Relaxed point defects in InSc3O10Ba6S4Cu4 (Amm2)

Each is one defect in a periodic cell, named by the atoms that it adds and removes. Nearby atoms may have rearranged, and its site needn't be the most stable one. Unless it was free, the lattice is the bulk crystal's, which may come from another functional.

Sc in place of one O atom (Ba24Cu16In4O39S16Sc13, charge +3), loosely relaxed in r2SCAN:
112
Lattice="0 -11.7375 0 -11.7375 0 0 -5.8687 2.9344 -13.6536" pbc="T T T"
Ba -17.562 -0.053 -13.631
O -8.759 -0.046 -13.644
Ba -8.818 2.911 -13.582
O -5.97 -8.024 -13.441
Sc -6.207 -6.474 -11.973
Sc -14.568 -5.84 -11.814
In -5.844 -3.086 -11.752
Sc -9.043 -5.849 -11.702
Sc -14.596 -0.13 -11.691
Sc -8.757 -0.026 -11.663
In -11.799 -8.839 -11.643
O -7.293 -4.628 -11.567
In -11.728 -2.923 -11.636
O -16.435 -5.076 -11.454
O -13.471 -7.438 -11.359
O -10.42 -7.293 -11.369
O -13.304 -4.42 -11.428
O -16.017 -1.747 -11.42
O -7.306 -1.555 -11.419
O -10.199 -1.453 -11.368
O -16.098 1.174 -11.413
O -7.286 1.432 -11.365
O -10.213 1.455 -11.42
O -10.304 -4.395 -11.26
O -13.221 1.381 -11.345
In -5.661 -8.953 -11.237
O -13.177 -1.5 -11.234
O -7.646 -7.198 -10.998
Ba -8.876 -8.877 -9.557
Ba -11.811 -5.893 -9.579
Ba -14.65 -2.991 -9.556
Ba -8.772 -2.951 -9.64
Ba -5.843 -0.172 -9.616
Ba -11.68 -0.022 -9.615
Ba -14.628 -8.934 -9.485
Ba -5.924 -5.914 -8.981
S -14.669 -5.876 -8.053
S -11.725 -2.945 -8.127
S -14.668 -0.094 -8.113
S -8.769 -0.075 -8.125
S -11.746 -8.815 -7.982
S -5.854 -2.952 -8.015
S -5.873 -8.921 -7.941
S -8.857 -5.846 -7.942
Cu -7.509 -7.506 -6.764
Cu -10.356 -7.276 -6.84
Cu -13.191 -7.214 -6.814
Cu -10.311 -4.282 -6.791
Cu -7.48 -4.185 -6.769
Cu -13.134 -1.478 -6.832
Cu -10.271 -1.487 -6.823
Cu -7.322 -1.436 -6.773
Cu -13.274 1.313 -6.792
Cu -10.162 1.343 -6.806
Cu -7.354 1.332 -6.798
Cu -4.369 1.307 -6.782
Cu -4.252 -7.417 -6.717
Cu -13.115 -4.298 -6.703
Cu -4.248 -4.28 -6.749
Cu -4.372 -1.46 -6.749
S -5.839 -5.863 -5.682
S -2.886 -8.862 -5.558
S -11.712 -0.004 -5.597
S -8.816 -8.886 -5.487
S -11.742 -5.788 -5.469
S -2.869 -2.88 -5.499
S -8.837 -2.849 -5.469
S -5.847 -0.048 -5.471
Ba -11.731 -8.809 -4.257
Ba -5.812 -8.801 -4.113
Ba -8.736 -5.816 -4.126
Ba -2.941 -5.825 -4.048
Ba -5.833 -2.937 -4.005
Ba -8.822 -0.002 -3.991
Ba -2.867 0.01 -3.96
Ba -11.713 -2.743 -3.949
O -10.199 -7.252 -2.49
O -10.259 -10.202 -2.362
O -1.397 -10.169 -2.383
O -7.279 -7.323 -2.364
O -1.458 -7.252 -2.4
O -10.228 -4.304 -2.393
O -1.431 -4.294 -2.355
O -7.292 -10.258 -2.342
O -4.371 -10.251 -2.315
O -4.373 -7.333 -2.303
O -7.313 -4.395 -2.302
O -4.349 -4.38 -2.253
O -4.366 -1.463 -2.263
O -7.322 -1.448 -2.287
Sc -8.702 -8.79 -2.181
Sc -11.707 -5.698 -2.226
Sc -2.931 -8.796 -2.052
Sc -5.824 -0.005 -2.052
Sc -5.822 -5.848 -2.039
Sc -8.758 -2.907 -2.002
Sc -2.896 -2.882 -1.968
O -10.268 -1.359 -1.99
O -1.422 -1.338 -2.038
Sc -11.734 0.157 -1.795
Ba -11.588 -8.446 -0.834
Ba -5.858 -8.805 -0.24
O -11.656 -5.806 -0.206
Ba -8.729 -5.83 -0.225
O -5.908 -11.707 -0.08
O -8.776 -8.793 -0.14
O -5.857 -5.885 -0.072
Ba -2.909 -5.837 -0.109
Ba -8.706 -0.043 -0.105
O -2.942 -8.858 -0.031
O -8.691 -3.052 -0.02
Ba -5.795 -2.93 -0.042

Sc in place of one O atom (Ba24Cu16In4O39S16Sc13, charge +5), loosely relaxed in r2SCAN:
112
Lattice="0 -11.7375 0 -11.7375 0 0 -5.8687 2.9344 -13.6536" pbc="T T T"
O -14.668 -0.011 -13.615
O -8.573 -5.625 -13.44
Sc -6.947 -4.023 -12.848
O -16.743 -4.233 -12.221
O -7.14 -2.085 -12.243
Sc -14.668 -5.899 -11.81
Sc -8.841 0.009 -11.785
In -5.879 -8.868 -11.653
In -11.806 -2.948 -11.658
In -11.745 -8.814 -11.627
Sc -14.639 0.024 -11.611
O -13.255 -7.262 -11.486
O -16.17 -7.233 -11.451
Sc -8.89 -5.949 -11.506
O -10.17 -1.506 -11.454
O -10.196 1.42 -11.459
O -7.411 -7.453 -11.343
O -10.295 -7.366 -11.334
O -10.397 -4.48 -11.34
O -13.478 -4.331 -11.331
O -13.173 -1.407 -11.301
O -7.262 1.204 -11.345
O -16.07 1.495 -11.326
O -13.199 1.467 -11.329
O -16.042 -1.381 -11.089
O -7.476 -4.535 -10.981
In -5.732 -2.805 -10.795
Ba -14.646 -8.733 -9.662
Ba -8.814 -8.884 -9.606
Ba -5.903 -6.046 -9.558
Ba -11.836 -5.888 -9.636
Ba -11.678 0.019 -9.639
Ba -8.997 -2.981 -9.543
Ba -14.471 -2.834 -9.382
Ba -5.759 0.194 -9.404
S -5.91 -2.955 -8.275
S -8.773 -0.015 -8.173
S -8.868 -5.922 -8.09
S -14.569 0.119 -8.117
S -11.711 -8.774 -8.029
S -5.841 -8.779 -8.005
S -14.677 -5.831 -8.044
S -11.726 -2.94 -7.925
Cu -13.179 -10.214 -6.857
Cu -7.362 -4.434 -6.863
Cu -4.487 -4.356 -6.858
Cu -7.408 -10.238 -6.766
Cu -4.207 -10.131 -6.811
Cu -7.406 -7.39 -6.798
Cu -4.302 -7.389 -6.835
Cu -13.197 -7.325 -6.825
Cu -10.276 -7.319 -6.845
Cu -13.068 -4.569 -6.787
Cu -10.345 -4.552 -6.843
Cu -7.436 -1.413 -6.806
Cu -13.165 -1.298 -6.758
Cu -10.211 -1.34 -6.785
Cu -10.179 1.407 -6.807
Cu -4.123 -1.158 -6.63
S -5.896 -5.843 -5.651
S -8.785 -2.967 -5.66
S -2.983 -2.907 -5.659
S -5.863 -0.003 -5.675
S -8.789 -8.828 -5.515
S -2.855 -8.731 -5.473
S -11.693 0.019 -5.517
S -11.767 -5.918 -5.314
Ba -3.077 -5.758 -4.167
Ba -11.648 -8.913 -4.144
Ba -8.767 -5.869 -4.105
Ba -11.742 -2.899 -4.131
Ba -5.907 -2.876 -4.068
Ba -5.761 -8.803 -4.042
Ba -8.737 -0.054 -4.017
Ba -2.916 0.141 -3.964
O -1.525 -4.416 -2.453
O -7.25 -10.259 -2.389
O -10.284 -7.381 -2.425
O -7.293 -7.351 -2.447
Sc -11.721 -5.843 -2.387
O -7.41 -4.411 -2.363
O -10.274 -1.551 -2.363
O -4.386 -1.391 -2.39
O -1.475 -1.438 -2.431
O -10.193 -10.355 -2.322
O -1.393 -10.116 -2.256
O -4.253 -7.257 -2.282
O -4.486 -4.327 -2.333
Sc -8.718 -8.814 -2.151
O -7.338 -1.481 -2.194
Sc -5.972 -5.843 -2.102
Sc -2.947 -2.851 -2.132
Sc -11.701 -0.108 -2.105
O -4.299 -10.166 -2.019
O -10.347 -4.473 -2.011
Sc -8.819 -2.96 -1.957
Sc -5.845 0.016 -1.998
Sc -2.881 -8.739 -1.794
O -1.154 -7.02 -1.236
Ba -11.43 -9.239 -0.316
Ba -3.369 -5.564 -0.311
O -8.702 -8.809 -0.135
O -6.035 -5.888 -0.117
Ba -5.934 -2.873 -0.068
O -2.947 -2.839 -0.121
O -11.743 -0.161 -0.116
Ba -8.738 -0.072 -0.054
O -5.885 -0.028 -0.055
Ba -5.878 -8.816 -0.042
Ba -8.827 -5.876 -0.046
Ba -11.74 -2.949 -0.04
Ba -2.937 -0.006 -0.01

Sc in place of one O atom (Ba24Cu16In4O39S16Sc13, charge -1), loosely relaxed in r2SCAN:
112
Lattice="0 -11.7375 0 -11.7375 0 0 -5.8687 2.9344 -13.6536" pbc="T T T"
Ba -8.799 -8.751 -13.633
Sc -8.889 -5.761 -11.878
Sc -14.628 -5.763 -11.758
Sc -14.651 -0.231 -11.846
O -13.197 1.126 -11.758
In -11.886 -8.665 -11.709
O -13.183 -4.48 -11.695
In -11.68 -2.925 -11.723
Sc -8.767 0.07 -11.745
In -5.699 -8.641 -11.556
O -10.226 -7.176 -11.564
O -7.483 -7.207 -11.556
In -5.865 -2.984 -11.622
O -16.111 1.141 -11.55
O -10.242 1.514 -11.508
O -7.364 -4.368 -11.412
O -10.208 -1.381 -11.42
O -7.289 -1.383 -11.433
O -7.326 1.541 -11.412
O -10.245 -4.347 -11.263
O -16.017 -1.748 -11.341
O -13.189 -1.588 -11.282
O -16.061 -4.888 -10.667
O -14.059 -6.751 -10.146
Ba -14.528 -9.281 -9.874
Ba -8.936 -8.764 -9.782
Ba -11.709 0.062 -9.774
Ba -8.805 -2.843 -9.681
Ba -5.87 0.05 -9.678
Ba -6.475 -5.953 -9.573
Ba -11.701 -5.912 -9.64
Ba -14.561 -2.917 -9.527
Sc -15.416 -6.226 -8.961
S -11.624 -2.73 -8.154
S -8.875 -0.003 -8.178
S -5.917 -2.881 -8.129
S -14.639 -0.115 -8.061
S -6.336 -8.921 -7.991
S -8.991 -5.865 -7.99
S -11.803 -8.79 -7.885
Cu -4.391 -8.164 -7.37
S -14.236 -5.257 -7.274
Cu -13.819 -7.826 -7.12
Cu -10.272 1.429 -6.855
Cu -7.544 -7.332 -6.803
Cu -4.516 -4.255 -6.81
Cu -9.967 -4.227 -6.764
Cu -4.461 -1.517 -6.753
Cu -10.254 -1.357 -6.831
Cu -7.329 -1.396 -6.829
Cu -13.212 1.328 -6.802
Cu -7.567 1.3 -6.803
Cu -10.31 -7.387 -6.737
Cu -12.382 -4.244 -6.75
Cu -7.332 -4.204 -6.707
Cu -13.135 -1.556 -6.697
Cu -4.17 1.157 -6.621
S -5.981 -5.769 -5.61
S -8.776 -2.789 -5.465
S -11.729 -0.018 -5.479
S -5.916 0.012 -5.527
S -8.863 -8.842 -5.431
S -2.986 -2.719 -5.366
S -2.986 -8.985 -5.292
S -11.524 -5.803 -5.334
Ba -5.924 -8.783 -4.157
Ba -2.897 -5.831 -4.191
Ba -11.755 -8.798 -4.115
Ba -8.744 -5.907 -4.057
Ba -11.712 -2.912 -3.958
Ba -5.851 -2.909 -4.008
Ba -8.816 0.008 -4.023
Ba -2.901 -0.012 -3.927
O -4.411 -7.31 -2.5
O -10.3 -10.283 -2.388
O -4.441 -10.221 -2.353
O -1.46 -7.318 -2.389
O -10.233 -4.441 -2.36
O -7.31 -4.428 -2.357
O -4.345 -4.399 -2.38
O -7.354 -10.275 -2.336
O -10.257 -7.364 -2.316
O -1.445 -4.405 -2.269
O -10.243 -1.48 -2.253
O -7.346 -1.479 -2.285
O -4.393 -1.468 -2.284
O -1.434 -1.467 -2.254
O -1.462 -10.244 -2.216
Sc -2.966 -8.762 -2.191
O -7.332 -7.364 -2.227
Sc -8.842 -8.855 -2.068
Sc -11.709 -5.878 -2.081
Sc -5.809 -5.85 -2.111
Sc -8.787 -2.993 -2.108
Sc -2.912 -2.916 -2.067
Sc -5.851 0.011 -2.094
Sc -11.733 0.004 -2.007
Ba -5.842 -8.805 -0.272
Ba -8.741 -5.907 -0.27
Ba -0.114 -8.836 -0.246
O -3.029 -8.604 -0.193
O -5.724 -5.838 -0.152
Ba -2.884 -5.78 -0.19
O -8.834 -3.185 -0.155
Ba -8.777 -0.17 -0.213
O -5.808 0.023 -0.167
O -11.667 -11.718 -0.056
O -8.992 -8.981 -0.061
O -11.632 -6.002 -0.073
O -2.906 -2.919 -0.071
Ba -5.807 -2.849 -0.08
Ba -11.734 -2.859 -0.013

Sc in place of one O atom (Ba24Cu16In4O39S16Sc13, charge -3), loosely relaxed in r2SCAN:
112
Lattice="0 -11.7375 0 -11.7375 0 0 -5.8687 2.9344 -13.6536" pbc="T T T"
O -17.558 -8.698 -13.629
Ba -8.819 -8.729 -13.643
Ba -17.52 -0.016 -13.634
Sc -9.025 -5.769 -11.924
Sc -14.515 -5.7 -11.86
O -7.606 -4.365 -11.905
Sc -14.559 -0.183 -11.887
O -13.165 1.25 -11.865
O -10.577 -7.004 -11.828
O -15.868 -1.667 -11.773
Sc -8.698 0.082 -11.788
In -11.655 -2.866 -11.68
O -13.185 -4.348 -11.65
O -7.255 -1.313 -11.551
O -10.087 1.533 -11.592
In -11.746 -8.787 -11.465
In -5.717 -8.642 -11.454
O -7.702 -7.26 -11.469
In -5.846 -2.982 -11.538
O -16.046 1.183 -11.498
O -10.151 -1.352 -11.388
O -7.255 1.529 -11.288
O -10.288 -4.325 -11.099
O -13.115 -1.476 -11.138
O -13.92 -7.041 -10.584
O -15.806 -5.141 -10.521
Ba -14.449 -9.442 -9.767
Ba -6.505 -5.657 -9.821
Ba -8.869 -8.798 -9.669
Ba -8.692 -2.846 -9.739
Ba -5.836 -0.071 -9.698
Ba -11.635 0.097 -9.727
Ba -11.726 -5.922 -9.577
Ba -14.719 -2.925 -9.59
Sc -15.297 -6.54 -9.235
S -11.589 -2.793 -8.169
S -8.853 -0.072 -8.155
S -6.209 -9.134 -7.924
S -8.908 -5.889 -7.91
S -14.689 -0.128 -7.942
S -5.83 -3.005 -7.684
S -11.824 -8.784 -7.639
S -14.217 -5.394 -7.478
Cu -4.675 -7.71 -7.216
Cu -13.917 -7.762 -7.076
Cu -4.81 -5.161 -7.086
Cu -7.186 -7.226 -6.868
Cu -4.371 -10.271 -6.763
Cu -7.409 -4.458 -6.772
Cu -13.064 -1.429 -6.756
Cu -10.243 -1.447 -6.811
Cu -7.387 -1.407 -6.772
Cu -7.586 1.229 -6.764
Cu -10.211 1.379 -6.766
Cu -10.368 -7.256 -6.685
Cu -10.223 -4.222 -6.748
Cu -4.316 -1.542 -6.678
Cu -13.283 1.34 -6.743
Cu -12.774 -3.97 -6.622
S -8.848 -8.835 -5.461
S -11.682 -0.013 -5.455
S -5.88 -0.027 -5.46
S -8.796 -2.87 -5.419
S -3.017 -8.946 -5.289
S -5.994 -5.913 -5.298
S -11.587 -5.685 -5.332
S -2.755 -2.766 -5.309
Ba -2.898 -5.813 -4.199
Ba -11.765 -8.785 -4.131
Ba -5.955 -8.836 -4.106
Ba -5.798 -2.935 -4.107
Ba -8.798 -5.905 -4.05
Ba -8.814 0 -3.998
Ba -11.667 -2.85 -3.901
Ba -2.91 -0.004 -3.947
O -4.434 -7.317 -2.471
O -10.316 -10.264 -2.423
O -4.455 -10.248 -2.357
O -1.483 -7.303 -2.4
O -7.295 -4.415 -2.413
O -4.342 -4.383 -2.407
O -7.303 -1.476 -2.355
O -7.375 -10.279 -2.312
O -10.285 -7.357 -2.346
O -10.213 -4.414 -2.306
O -1.436 -4.379 -2.304
O -4.39 -1.455 -2.256
O -1.464 -10.228 -2.246
Sc -2.984 -8.76 -2.217
O -7.362 -7.353 -2.241
O -10.21 -1.432 -2.169
O -1.423 -1.415 -2.229
Sc -8.869 -8.841 -2.089
Sc -11.725 -5.851 -2.1
Sc -5.815 -5.836 -2.112
Sc -8.732 -2.961 -2.148
Sc -2.88 -2.9 -2.094
Sc -5.868 0.001 -2.032
Sc -11.728 0.043 -1.935
Ba -5.846 -8.805 -0.329
O -3.105 -8.698 -0.257
Ba -8.807 -5.828 -0.295
Ba -0.196 -8.733 -0.235
Ba -2.826 -5.783 -0.177
O -8.656 -3.094 -0.206
O -5.968 -11.67 -0.078
O -9.016 -8.975 -0.099
O -11.668 -5.938 -0.13
O -5.74 -5.78 -0.129
O -2.861 -2.907 -0.11
Ba -5.76 -2.832 -0.115
Ba -8.755 -0.173 -0.149

Sc in place of one O atom (Ba24Cu16In4O39S16Sc13, charge +2, atomic moments summing to 0.7 μB), loosely relaxed in r2SCAN:
112
Lattice="0 -11.7375 0 -11.7375 0 0 -5.8687 2.9344 -13.6536" pbc="T T T"
Ba -17.55 -0.077 -13.595
O -6.029 -8.073 -13.471
O -7.27 -4.747 -12.121
Sc -6.221 -6.583 -11.973
Sc -14.522 -5.858 -11.838
Sc -9.037 -5.863 -11.77
In -11.785 -8.831 -11.675
In -5.854 -3.11 -11.673
Sc -14.564 -0.111 -11.704
Sc -8.777 -0.029 -11.697
In -11.709 -2.929 -11.639
O -15.957 -1.668 -11.548
O -7.356 -1.539 -11.494
O -10.213 1.461 -11.455
O -13.455 -7.449 -11.381
O -16.406 -5.459 -11.371
O -13.288 -4.405 -11.394
O -10.412 -7.303 -11.348
O -10.207 -1.45 -11.323
O -16.065 1.138 -11.274
O -13.196 1.403 -11.324
O -7.3 1.383 -11.319
In -5.666 -9.031 -11.153
O -10.242 -4.379 -11.245
O -13.151 -1.491 -11.23
O -7.663 -7.014 -10.791
Ba -8.861 -8.857 -9.59
Ba -11.775 -5.888 -9.578
Ba -14.697 -2.966 -9.603
Ba -8.748 -2.927 -9.636
Ba -5.846 -0.258 -9.62
Ba -11.673 0 -9.617
Ba -14.61 -8.929 -9.485
Ba -5.901 -5.855 -8.936
S -11.727 -2.937 -8.118
S -14.656 -0.085 -8.079
S -8.782 -0.059 -8.093
S -11.726 -8.805 -7.989
S -14.625 -5.857 -8.02
S -5.875 -8.907 -7.898
S -8.857 -5.809 -7.872
S -5.847 -2.924 -7.797
Cu -7.54 -7.504 -6.778
Cu -10.343 -7.294 -6.794
Cu -13.151 -7.227 -6.792
Cu -10.335 -4.262 -6.772
Cu -7.564 -4.147 -6.758
Cu -13.136 -1.486 -6.834
Cu -10.273 -1.497 -6.809
Cu -13.225 1.343 -6.799
Cu -7.344 1.321 -6.802
Cu -4.413 1.274 -6.813
Cu -10.177 1.404 -6.806
Cu -4.227 -7.403 -6.703
Cu -13.131 -4.301 -6.713
Cu -4.164 -4.284 -6.705
Cu -7.392 -1.41 -6.725
Cu -4.339 -1.433 -6.708
S -2.871 -8.86 -5.559
S -5.803 -5.877 -5.631
S -11.704 0.003 -5.587
S -8.83 -8.867 -5.456
S -11.739 -5.785 -5.442
S -2.835 -2.865 -5.428
S -8.87 -2.825 -5.387
S -5.864 -0.032 -5.411
Ba -11.741 -8.796 -4.212
Ba -5.825 -8.791 -4.146
Ba -8.736 -5.803 -4.117
Ba -2.922 -5.836 -4.033
Ba -5.838 -2.939 -4.036
Ba -8.837 0.023 -3.995
Ba -2.872 0.012 -3.994
Ba -11.718 -2.749 -3.928
O -10.207 -7.244 -2.493
O -4.394 -10.262 -2.417
O -1.415 -10.177 -2.4
O -7.282 -7.31 -2.385
O -1.47 -7.254 -2.352
O -10.219 -4.3 -2.377
O -10.265 -10.203 -2.347
O -7.31 -10.245 -2.339
O -4.386 -7.336 -2.336
O -7.306 -4.379 -2.292
O -4.355 -4.377 -2.292
O -1.425 -4.304 -2.329
O -4.375 -1.461 -2.266
O -7.33 -1.434 -2.325
Sc -8.719 -8.767 -2.193
Sc -11.691 -5.7 -2.195
Sc -2.959 -8.815 -2.084
O -1.439 -1.339 -2.076
Sc -5.839 0.003 -2.112
Sc -5.817 -5.844 -2.048
Sc -8.761 -2.885 -2.022
Sc -2.899 -2.895 -2.001
O -10.273 -1.351 -2.009
Sc -11.754 0.153 -1.802
Ba -11.593 -8.435 -0.779
Ba -5.872 -8.802 -0.295
O -8.767 -8.753 -0.162
O -11.592 -5.773 -0.19
Ba -8.736 -5.791 -0.216
O -5.909 -11.698 -0.122
O -3.151 -9.007 -0.107
O -5.834 -5.882 -0.076
Ba -2.861 -5.856 -0.118
Ba -5.797 -2.927 -0.083
Ba -8.711 -0.027 -0.146
O -8.665 -2.965 -0.038
O -2.92 -2.979 -0.023
Ba -2.991 -0.058 -0.031

Sc in place of one O atom (Ba24Cu16In4O39S16Sc13, charge +4, atomic moments summing to 0.7 μB), loosely relaxed in r2SCAN:
112
Lattice="0 -11.7375 0 -11.7375 0 0 -5.8687 2.9344 -13.6536" pbc="T T T"
Ba -17.576 -0.036 -13.65
O -8.643 -5.707 -13.489
Sc -6.985 -4.019 -12.907
O -16.775 -4.195 -12.489
O -7.147 -2.1 -12.321
Sc -14.663 -5.897 -11.813
Sc -8.843 0.02 -11.793
In -11.802 -2.938 -11.651
Sc -14.604 0.061 -11.651
In -5.875 -8.857 -11.635
In -11.741 -8.804 -11.635
O -13.259 -7.252 -11.478
Sc -8.904 -5.976 -11.548
O -10.191 1.426 -11.455
O -16.188 -7.187 -11.424
O -10.406 -4.484 -11.358
O -10.153 -1.505 -11.438
O -7.431 -7.479 -11.346
O -10.311 -7.371 -11.262
O -13.497 -4.311 -11.329
O -13.153 -1.387 -11.288
O -16.023 -1.319 -11.323
O -7.247 1.185 -11.34
O -16.047 1.53 -11.323
O -13.178 1.491 -11.285
O -7.502 -4.599 -11.07
In -5.624 -2.83 -10.894
Ba -8.801 -8.897 -9.594
Ba -14.655 -8.714 -9.64
Ba -5.928 -5.97 -9.559
Ba -11.844 -5.863 -9.628
Ba -8.888 -2.991 -9.61
Ba -11.661 0.017 -9.625
Ba -14.503 -2.81 -9.396
Ba -5.736 0.134 -9.45
S -8.765 -0.022 -8.134
S -14.602 0.089 -8.063
S -11.716 -8.772 -8.007
S -5.851 -8.788 -8.048
S -8.845 -5.905 -8.038
S -14.679 -5.827 -7.999
S -11.706 -2.955 -7.952
S -5.877 -2.872 -7.883
Cu -13.195 -10.222 -6.851
Cu -7.376 -10.263 -6.761
Cu -4.278 -10.149 -6.79
Cu -7.351 -7.393 -6.797
Cu -4.387 -7.386 -6.799
Cu -13.184 -7.298 -6.791
Cu -10.312 -7.285 -6.832
Cu -13.066 -4.544 -6.767
Cu -10.286 -4.489 -6.825
Cu -7.363 -4.408 -6.796
Cu -4.439 -4.396 -6.824
Cu -10.188 -1.409 -6.791
Cu -7.428 -1.442 -6.838
Cu -10.182 1.404 -6.801
Cu -13.174 -1.341 -6.749
Cu -4.277 -1.347 -6.709
S -5.894 -5.877 -5.553
S -2.908 -2.899 -5.56
S -5.829 0.064 -5.584
S -8.785 -8.822 -5.524
S -2.869 -8.728 -5.482
S -8.831 -2.961 -5.53
S -11.688 0.006 -5.531
S -11.763 -5.911 -5.289
Ba -11.657 -8.915 -4.143
Ba -8.777 -5.884 -4.096
Ba -3.055 -5.78 -4.136
Ba -11.743 -2.903 -4.101
Ba -5.901 -2.865 -4.081
Ba -5.776 -8.797 -4.027
Ba -8.733 -0.044 -4.032
Ba -2.922 0.113 -4.012
O -7.263 -10.255 -2.363
O -10.3 -7.389 -2.413
O -7.313 -7.346 -2.406
Sc -11.727 -5.858 -2.37
O -7.402 -4.404 -2.372
O -1.516 -4.425 -2.404
O -10.27 -1.538 -2.352
O -4.381 -1.396 -2.377
O -1.477 -1.435 -2.411
O -10.198 -10.357 -2.33
O -1.398 -10.149 -2.272
O -4.287 -7.262 -2.269
O -4.487 -4.323 -2.332
O -7.326 -1.467 -2.224
O -4.306 -10.172 -2.07
Sc -8.731 -8.813 -2.141
Sc -5.977 -5.841 -2.113
Sc -2.937 -2.854 -2.136
Sc -11.706 -0.112 -2.099
O -10.341 -4.475 -2.007
Sc -8.806 -2.945 -1.994
Sc -5.833 0.03 -2.023
Sc -2.867 -8.731 -1.836
O -1.255 -7.097 -1.344
Ba -11.441 -9.259 -0.32
Ba -3.396 -5.55 -0.311
O -8.699 -8.838 -0.135
Ba -5.874 -8.802 -0.072
O -6.034 -5.865 -0.116
Ba -5.92 -2.851 -0.105
O -2.968 -2.83 -0.125
O -11.741 -0.167 -0.104
Ba -8.726 -0.055 -0.091
O -5.871 -0.011 -0.066
Ba -2.929 -0.004 -0.051
Ba -8.829 -5.84 -0.036
O -8.736 -2.884 0

Sc in place of one O atom (Ba24Cu16In4O39S16Sc13, charge -2, atomic moments summing to 0.7 μB), loosely relaxed in r2SCAN:
112
Lattice="0 -11.7375 0 -11.7375 0 0 -5.8687 2.9344 -13.6536" pbc="T T T"
Ba -8.749 -8.767 -13.644
Sc -8.982 -5.791 -11.886
Sc -14.628 -0.207 -11.869
Sc -14.776 -5.545 -11.812
In -5.641 -3.129 -11.833
Sc -8.694 0.022 -11.758
O -13.175 1.259 -11.785
O -13.312 -4.315 -11.737
In -11.729 -2.868 -11.727
In -11.75 -8.819 -11.587
O -7.614 -4.329 -11.635
O -16.035 1.283 -11.648
In -5.723 -8.605 -11.507
O -7.593 -7.239 -11.528
O -7.254 -1.433 -11.471
O -10.142 1.486 -11.525
O -10.403 -7.178 -11.409
O -10.189 -1.389 -11.437
O -7.272 1.524 -11.416
O -10.388 -4.384 -11.279
O -16.025 -1.495 -11.246
O -13.165 -1.479 -11.179
O -13.883 -7.04 -10.776
O -15.688 -5.121 -10.051
Ba -14.543 -9.455 -9.822
Ba -6.382 -5.702 -9.792
Ba -8.761 -2.862 -9.75
Ba -8.844 -8.768 -9.705
Ba -5.865 -0.051 -9.743
Ba -11.645 0.04 -9.724
Ba -11.703 -5.84 -9.571
Ba -14.651 -2.883 -9.44
Sc -15.056 -6.667 -9.182
S -11.579 -2.798 -8.151
S -8.892 -0.025 -8.197
S -5.973 -2.846 -7.987
S -6.261 -9.107 -7.908
S -11.74 -8.79 -7.889
S -8.851 -5.872 -7.899
S -14.634 -0.094 -7.947
S -14.121 -5.527 -7.34
Cu -4.398 -8.135 -7.241
Cu -13.661 -7.831 -7.04
Cu -6.879 -7.109 -6.946
Cu -4.605 -5.764 -6.927
Cu -7.252 -4.397 -6.831
Cu -10.181 -1.435 -6.815
Cu -7.426 -1.393 -6.843
Cu -4.448 1.172 -6.763
Cu -13.171 1.346 -6.78
Cu -7.634 1.25 -6.767
Cu -10.233 1.417 -6.777
Cu -10.329 -7.31 -6.716
Cu -10.192 -4.247 -6.737
Cu -4.462 -1.534 -6.734
Cu -13.027 -1.414 -6.713
Cu -12.775 -3.958 -6.625
S -11.678 0.025 -5.457
S -3.011 -8.962 -5.355
S -8.905 -8.851 -5.432
S -8.791 -2.842 -5.444
S -2.833 -2.73 -5.418
S -5.954 -0.022 -5.449
S -6.026 -5.761 -5.268
S -11.563 -5.714 -5.338
Ba -2.897 -5.802 -4.159
Ba -11.781 -8.763 -4.108
Ba -5.971 -8.806 -4.13
Ba -8.806 -5.897 -4.083
Ba -5.824 -2.874 -4.069
Ba -8.824 0.008 -3.984
Ba -2.937 0.001 -3.962
Ba -11.683 -2.815 -3.946
O -4.449 -7.306 -2.472
O -10.338 -10.24 -2.402
O -4.479 -10.22 -2.389
O -1.505 -7.295 -2.36
O -10.221 -4.38 -2.405
O -7.312 -4.387 -2.411
O -4.368 -4.353 -2.388
O -1.477 -4.337 -2.443
O -7.379 -10.256 -2.32
O -1.501 -10.224 -2.275
O -10.299 -7.328 -2.28
Sc -3.021 -8.757 -2.187
O -7.369 -7.341 -2.223
Sc -11.75 -5.785 -2.188
O -7.32 -1.452 -2.249
O -10.236 -1.421 -2.163
O -4.406 -1.428 -2.212
O -1.447 -1.41 -2.214
Sc -8.876 -8.835 -2.074
Sc -5.825 -5.816 -2.14
Sc -8.765 -2.952 -2.121
Sc -2.903 -2.897 -2.083
Sc -5.876 0.048 -2.01
Sc -11.748 0.055 -1.974
Ba -8.786 -5.87 -0.367
Ba -0.179 -8.752 -0.312
Ba -5.927 -8.738 -0.228
O -3.142 -8.726 -0.2
O -5.798 -5.747 -0.164
O -11.811 -5.629 -0.248
O -8.763 -3.204 -0.168
O -8.978 -9.008 -0.079
Ba -2.839 -5.785 -0.121
Ba -5.787 -2.881 -0.129
O -2.864 -2.95 -0.088
Ba -8.811 -0.102 -0.118
O -11.71 -11.565 -0.021
O -5.926 -11.548 -0.045
Ba -11.709 -2.88 -0.009
